Relaxed structures from a DFT study of the etch step *Au + *Cl → AuCl(g) (the Au is an adatom, and takes Cl from the terrace) on Au(111) with 0.9 Cl per nm² on its terrace

They can include metastable forms and reference structures, such as a clean host or a free molecule. Learned potentials proposed many of the starting structures, and made any amorphous part.

A slab (Au65Cl), relaxed in r2SCAN+rVV10 with the first 32 atoms held:
66
Lattice="11.5975 0 0 -5.7987 10.0437 0 0 0 22.5" pbc="T T F"
Au 0 1.674 6
Au 2.899 1.674 6
Au 5.799 1.674 6
Au 8.698 1.674 6
Au -1.45 4.185 6
Au 1.45 4.185 6
Au 4.349 4.185 6
Au 7.248 4.185 6
Au -2.899 6.696 6
Au 0 6.696 6
Au 2.899 6.696 6
Au 5.799 6.696 6
Au -4.349 9.207 6
Au -1.45 9.207 6
Au 1.45 9.207 6
Au 4.349 9.207 6
Au 1.45 0.837 8.367
Au 4.349 0.837 8.367
Au 7.248 0.837 8.367
Au 10.148 0.837 8.367
Au 0 3.348 8.367
Au 2.899 3.348 8.367
Au 5.799 3.348 8.367
Au 8.698 3.348 8.367
Au -1.45 5.859 8.367
Au 1.45 5.859 8.367
Au 4.349 5.859 8.367
Au 7.248 5.859 8.367
Au -2.899 8.37 8.367
Au 0 8.37 8.367
Au 2.899 8.37 8.367
Au 5.799 8.37 8.367
Au 2.904 0.01 10.699
Au -1.444 2.517 10.708
Au 1.455 2.511 10.711
Au 4.344 2.529 10.73
Au 7.234 2.522 10.707
Au -2.906 5.034 10.718
Au -0.006 5.027 10.713
Au 2.9 5.018 10.7
Au 5.789 5.035 10.721
Au -1.463 7.546 10.705
Au 1.445 7.545 10.718
Au 4.339 7.543 10.748
Au 7.241 7.54 10.723
Au 0.01 10.041 10.738
Au 5.786 10.043 10.74
Au 8.691 0.003 10.75
Au 2.762 6.684 13.015
Au 0.02 1.749 13.118
Au 2.889 1.668 13.126
Au 5.8 1.697 13.118
Au 8.696 1.766 13.057
Au 4.346 4.093 13.118
Au -1.458 4.214 13.127
Au 1.421 4.18 13.106
Au 7.253 4.213 13.111
Au -2.868 6.711 13.128
Au -0.064 6.698 13.097
Au 5.916 6.761 13.091
Au -1.479 9.226 13.13
Au -4.285 9.254 13.124
Au 1.339 9.263 13.13
Au 4.475 9.302 13.099
Au 4.302 5.927 15.064
Cl 2.972 9.15 15.167

A slab (Au65Cl), relaxed in r2SCAN+rVV10 with the first 32 atoms held:
66
Lattice="11.5975 0 0 -5.7987 10.0437 0 0 0 22.5" pbc="T T F"
Au 0 1.674 6
Au 2.899 1.674 6
Au 5.799 1.674 6
Au 8.698 1.674 6
Au -1.45 4.185 6
Au 1.45 4.185 6
Au 4.349 4.185 6
Au 7.248 4.185 6
Au -2.899 6.696 6
Au 0 6.696 6
Au 2.899 6.696 6
Au 5.799 6.696 6
Au -4.349 9.207 6
Au -1.45 9.207 6
Au 1.45 9.207 6
Au 4.349 9.207 6
Au 1.45 0.837 8.367
Au 4.349 0.837 8.367
Au 7.248 0.837 8.367
Au 10.148 0.837 8.367
Au 0 3.348 8.367
Au 2.899 3.348 8.367
Au 5.799 3.348 8.367
Au 8.698 3.348 8.367
Au -1.45 5.859 8.367
Au 1.45 5.859 8.367
Au 4.349 5.859 8.367
Au 7.248 5.859 8.367
Au -2.899 8.37 8.367
Au 0 8.37 8.367
Au 2.899 8.37 8.367
Au 5.799 8.37 8.367
Au -0.001 0.01 10.706
Au 8.689 0.001 10.727
Au -1.444 2.508 10.706
Au 1.44 2.507 10.706
Au 4.338 2.526 10.721
Au 7.251 2.515 10.706
Au -0.005 5.03 10.727
Au 2.893 5.021 10.714
Au 5.788 5.028 10.725
Au 8.696 5.018 10.706
Au -1.442 7.543 10.731
Au 4.346 7.538 10.714
Au 7.23 7.535 10.721
Au -2.891 10.039 10.72
Au -0.005 10.032 10.731
Au 1.44 7.538 10.751
Au 2.834 6.733 13.043
Au -0.013 1.681 13.14
Au 2.849 1.683 13.126
Au 5.817 1.683 13.061
Au 8.726 1.727 13.127
Au -1.482 4.134 13.126
Au 1.457 4.129 13.114
Au 4.35 4.082 13.11
Au 7.248 4.185 13.107
Au -0.037 6.518 13.1
Au -2.898 6.676 13.061
Au 5.888 6.746 13.109
Au -4.383 9.246 13.126
Au 4.401 9.228 13.114
Au -1.58 9.282 13.095
Au 1.585 9.328 13.1
Cl 0.013 8.363 14.993
Au 4.309 5.882 15.104

A slab (Au65Cl), relaxed in r2SCAN+rVV10 with the first 32 atoms held:
66
Lattice="11.5975 0 0 -5.7987 10.0437 0 0 0 22.5" pbc="T T F"
Au 0 1.674 6
Au 2.899 1.674 6
Au 5.799 1.674 6
Au 8.698 1.674 6
Au -1.45 4.185 6
Au 1.45 4.185 6
Au 4.349 4.185 6
Au 7.248 4.185 6
Au -2.899 6.696 6
Au 0 6.696 6
Au 2.899 6.696 6
Au 5.799 6.696 6
Au -4.349 9.207 6
Au -1.45 9.207 6
Au 1.45 9.207 6
Au 4.349 9.207 6
Au 1.45 0.837 8.367
Au 4.349 0.837 8.367
Au 7.248 0.837 8.367
Au 10.148 0.837 8.367
Au 0 3.348 8.367
Au 2.899 3.348 8.367
Au 5.799 3.348 8.367
Au 8.698 3.348 8.367
Au -1.45 5.859 8.367
Au 1.45 5.859 8.367
Au 4.349 5.859 8.367
Au 7.248 5.859 8.367
Au -2.899 8.37 8.367
Au 0 8.37 8.367
Au 2.899 8.37 8.367
Au 5.799 8.37 8.367
Au 5.787 0.007 10.72
Au 8.686 0.005 10.707
Au -1.447 2.507 10.736
Au 1.437 2.505 10.729
Au 4.347 2.514 10.706
Au 7.229 2.512 10.723
Au -0.014 5.026 10.712
Au 2.895 5.016 10.719
Au 5.788 5.012 10.723
Au 8.681 5.018 10.702
Au -4.353 7.549 10.739
Au -1.458 7.526 10.713
Au 1.433 7.529 10.709
Au 4.344 7.529 10.708
Au -2.914 10.043 10.73
Au 11.59 0.001 10.753
Au 2.856 1.656 13.022
Au 5.849 1.619 13.119
Au 8.654 1.662 13.11
Au -0.122 1.759 13.118
Au -1.494 4.22 13.121
Au 1.413 4.218 13.1
Au 7.237 4.183 13.126
Au 4.321 4.265 13.111
Au -2.897 6.651 13.123
Au -0.021 6.69 13.131
Au 2.851 6.704 13.114
Au 5.765 6.675 13.105
Au -4.338 9.074 13.123
Au -1.442 9.167 13.106
Au 1.426 9.171 13.12
Au 4.267 9.168 13.058
Au 4.287 2.486 15.137
Cl 0.67 0.398 15.152

A slab (Au65Cl), relaxed in r2SCAN+rVV10 with the first 32 atoms held:
66
Lattice="11.5975 0 0 -5.7987 10.0437 0 0 0 25" pbc="T T F"
Au 0 1.674 6
Au 2.899 1.674 6
Au 5.799 1.674 6
Au 8.698 1.674 6
Au -1.45 4.185 6
Au 1.45 4.185 6
Au 4.349 4.185 6
Au 7.248 4.185 6
Au -2.899 6.696 6
Au 0 6.696 6
Au 2.899 6.696 6
Au 5.799 6.696 6
Au -4.349 9.207 6
Au -1.45 9.207 6
Au 1.45 9.207 6
Au 4.349 9.207 6
Au 1.45 0.837 8.367
Au 4.349 0.837 8.367
Au 7.248 0.837 8.367
Au 10.148 0.837 8.367
Au 0 3.348 8.367
Au 2.899 3.348 8.367
Au 5.799 3.348 8.367
Au 8.698 3.348 8.367
Au -1.45 5.859 8.367
Au 1.45 5.859 8.367
Au 4.349 5.859 8.367
Au 7.248 5.859 8.367
Au -2.899 8.37 8.367
Au 0 8.37 8.367
Au 2.899 8.37 8.367
Au 5.799 8.37 8.367
Au -0.003 0.014 10.706
Au 8.685 0 10.728
Au 1.439 2.507 10.704
Au 4.337 2.524 10.721
Au 7.246 2.516 10.708
Au 10.147 2.509 10.706
Au -0.007 5.027 10.726
Au 2.893 5.023 10.712
Au 5.787 5.03 10.727
Au 8.693 5.021 10.708
Au -1.445 7.544 10.732
Au 1.437 7.539 10.749
Au 4.348 7.541 10.714
Au 7.229 7.536 10.722
Au -2.892 10.039 10.721
Au -0.008 10.033 10.732
Au 2.834 6.735 13.038
Au -0.015 1.684 13.141
Au 2.848 1.684 13.127
Au 5.814 1.683 13.065
Au 8.724 1.724 13.13
Au -1.483 4.135 13.131
Au 1.455 4.13 13.111
Au 4.349 4.085 13.107
Au 7.248 4.182 13.108
Au -0.038 6.521 13.097
Au -2.897 6.675 13.064
Au 5.891 6.749 13.111
Au -4.384 9.248 13.128
Au 4.396 9.231 13.112
Au -1.582 9.281 13.098
Au 1.576 9.327 13.101
Cl 0.014 8.359 14.998
Au 4.307 5.885 15.101

A molecule (AuCl), relaxed in r2SCAN+rVV10:
2
AuCl
Au 0.917 0.506 -0.329
Cl -0.917 -0.506 0.329

A slab (Au65Cl), relaxed in r2SCAN+rVV10 with the first 32 atoms held:
66
Lattice="11.5975 0 0 -5.7987 10.0437 0 0 0 25" pbc="T T F"
Au 0 1.674 6
Au 2.899 1.674 6
Au 5.799 1.674 6
Au 8.698 1.674 6
Au -1.45 4.185 6
Au 1.45 4.185 6
Au 4.349 4.185 6
Au 7.248 4.185 6
Au -2.899 6.696 6
Au 0 6.696 6
Au 2.899 6.696 6
Au 5.799 6.696 6
Au -4.349 9.207 6
Au -1.45 9.207 6
Au 1.45 9.207 6
Au 4.349 9.207 6
Au 1.45 0.837 8.367
Au 4.349 0.837 8.367
Au 7.248 0.837 8.367
Au 10.148 0.837 8.367
Au 0 3.348 8.367
Au 2.899 3.348 8.367
Au 5.799 3.348 8.367
Au 8.698 3.348 8.367
Au -1.45 5.859 8.367
Au 1.45 5.859 8.367
Au 4.349 5.859 8.367
Au 7.248 5.859 8.367
Au -2.899 8.37 8.367
Au 0 8.37 8.367
Au 2.899 8.37 8.367
Au 5.799 8.37 8.367
Au 2.885 0.005 10.707
Au 5.787 0.006 10.715
Au 8.69 0.007 10.714
Au 11.591 0.005 10.708
Au 1.439 2.523 10.727
Au 4.338 2.517 10.714
Au 7.239 2.518 10.714
Au 10.139 2.517 10.715
Au -0.009 5.028 10.718
Au 2.887 5.029 10.72
Au 5.789 5.03 10.713
Au 8.688 5.029 10.716
Au -1.458 7.538 10.723
Au 1.44 7.539 10.718
Au 4.336 7.537 10.725
Au 7.238 7.543 10.707
Au -0.026 1.663 13.105
Au 2.896 1.662 13.102
Au 5.787 1.685 13.111
Au 8.679 1.688 13.111
Au 1.434 4.128 13.096
Au -1.485 4.184 13.096
Au 4.354 4.183 13.093
Au 7.233 4.193 13.112
Au -2.942 6.709 13.104
Au -0.081 6.741 13.084
Au 2.946 6.741 13.088
Au 5.808 6.706 13.103
Au -4.366 9.218 13.113
Au -1.479 9.237 13.103
Au 1.436 9.239 13.094
Au 4.347 9.238 13.104
Au 1.425 5.881 15.143
Cl 1.424 5.937 17.397

A slab (Au65Cl), relaxed in r2SCAN+rVV10 with the first 32 atoms held:
66
Lattice="11.5975 0 0 -5.7987 10.0437 0 0 0 25" pbc="T T F"
Au 0 1.674 6
Au 2.899 1.674 6
Au 5.799 1.674 6
Au 8.698 1.674 6
Au -1.45 4.185 6
Au 1.45 4.185 6
Au 4.349 4.185 6
Au 7.248 4.185 6
Au -2.899 6.696 6
Au 0 6.696 6
Au 2.899 6.696 6
Au 5.799 6.696 6
Au -4.349 9.207 6
Au -1.45 9.207 6
Au 1.45 9.207 6
Au 4.349 9.207 6
Au 1.45 0.837 8.367
Au 4.349 0.837 8.367
Au 7.248 0.837 8.367
Au 10.148 0.837 8.367
Au 0 3.348 8.367
Au 2.899 3.348 8.367
Au 5.799 3.348 8.367
Au 8.698 3.348 8.367
Au -1.45 5.859 8.367
Au 1.45 5.859 8.367
Au 4.349 5.859 8.367
Au 7.248 5.859 8.367
Au -2.899 8.37 8.367
Au 0 8.37 8.367
Au 2.899 8.37 8.367
Au 5.799 8.37 8.367
Au 5.789 0.006 10.717
Au 8.687 0.003 10.722
Au 1.446 2.481 10.682
Au 7.237 2.515 10.717
Au 10.137 2.516 10.722
Au -0.019 5.044 10.716
Au 2.888 5.028 10.743
Au 8.687 5.025 10.717
Au -4.332 7.53 10.707
Au 1.419 7.535 10.716
Au 4.373 7.55 10.682
Au -5.795 10.041 10.708
Au -2.889 10.029 10.707
Au 4.341 2.535 10.755
Au 5.772 5.015 10.755
Au -1.439 7.525 10.761
Au 1.36 4.001 12.968
Au 3.014 6.863 12.967
Au -0.045 1.62 13.118
Au 2.903 1.618 13.1
Au 5.803 1.666 13.127
Au 8.674 1.685 13.123
Au -1.488 4.186 13.118
Au 7.256 4.18 13.126
Au -2.924 6.698 13.132
Au 5.849 6.718 13.1
Au -4.344 9.202 13.129
Au -1.467 9.224 13.132
Au 1.425 9.235 13.118
Au 4.374 9.271 13.118
Au 4.361 4.176 13.175
Au -0.085 6.742 13.24
Au 1.658 5.739 14.97
Cl 3.648 4.591 15.724

A slab (Au65Cl), relaxed in r2SCAN+rVV10 with the first 32 atoms held:
66
Lattice="11.5975 0 0 -5.7987 10.0437 0 0 0 25" pbc="T T F"
Au 0 1.674 6
Au 2.899 1.674 6
Au 5.799 1.674 6
Au 8.698 1.674 6
Au -1.45 4.185 6
Au 1.45 4.185 6
Au 4.349 4.185 6
Au 7.248 4.185 6
Au -2.899 6.696 6
Au 0 6.696 6
Au 2.899 6.696 6
Au 5.799 6.696 6
Au -4.349 9.207 6
Au -1.45 9.207 6
Au 1.45 9.207 6
Au 4.349 9.207 6
Au 1.45 0.837 8.367
Au 4.349 0.837 8.367
Au 7.248 0.837 8.367
Au 10.148 0.837 8.367
Au 0 3.348 8.367
Au 2.899 3.348 8.367
Au 5.799 3.348 8.367
Au 8.698 3.348 8.367
Au -1.45 5.859 8.367
Au 1.45 5.859 8.367
Au 4.349 5.859 8.367
Au 7.248 5.859 8.367
Au -2.899 8.37 8.367
Au 0 8.37 8.367
Au 2.899 8.37 8.367
Au 5.799 8.37 8.367
Au 5.793 0.01 10.711
Au 8.702 0.014 10.711
Au 1.444 2.481 10.677
Au 4.351 2.51 10.712
Au 7.25 2.519 10.72
Au -0.008 5.023 10.731
Au 2.903 5.039 10.732
Au 5.808 5.028 10.71
Au 1.459 7.535 10.733
Au 7.233 7.526 10.716
Au -1.483 7.551 10.679
Au -2.918 10.038 10.707
Au 5.78 10.041 10.717
Au -1.454 2.541 10.753
Au -2.882 5.015 10.751
Au 4.323 7.524 10.764
Au 1.521 4.031 12.973
Au -0.105 6.844 12.979
Au -0.02 1.639 13.132
Au 2.924 1.627 13.106
Au 5.807 1.687 13.13
Au 8.691 1.686 13.123
Au 4.397 4.169 13.087
Au 7.249 4.182 13.122
Au -2.947 6.706 13.137
Au 5.811 6.692 13.124
Au -4.369 9.201 13.119
Au 4.344 9.229 13.123
Au -1.484 9.261 13.11
Au 1.45 9.267 13.085
Au 2.926 6.717 13.184
Au -1.487 4.175 13.284
Au 0.274 5.181 15.038
Cl 2.286 6.34 15.736
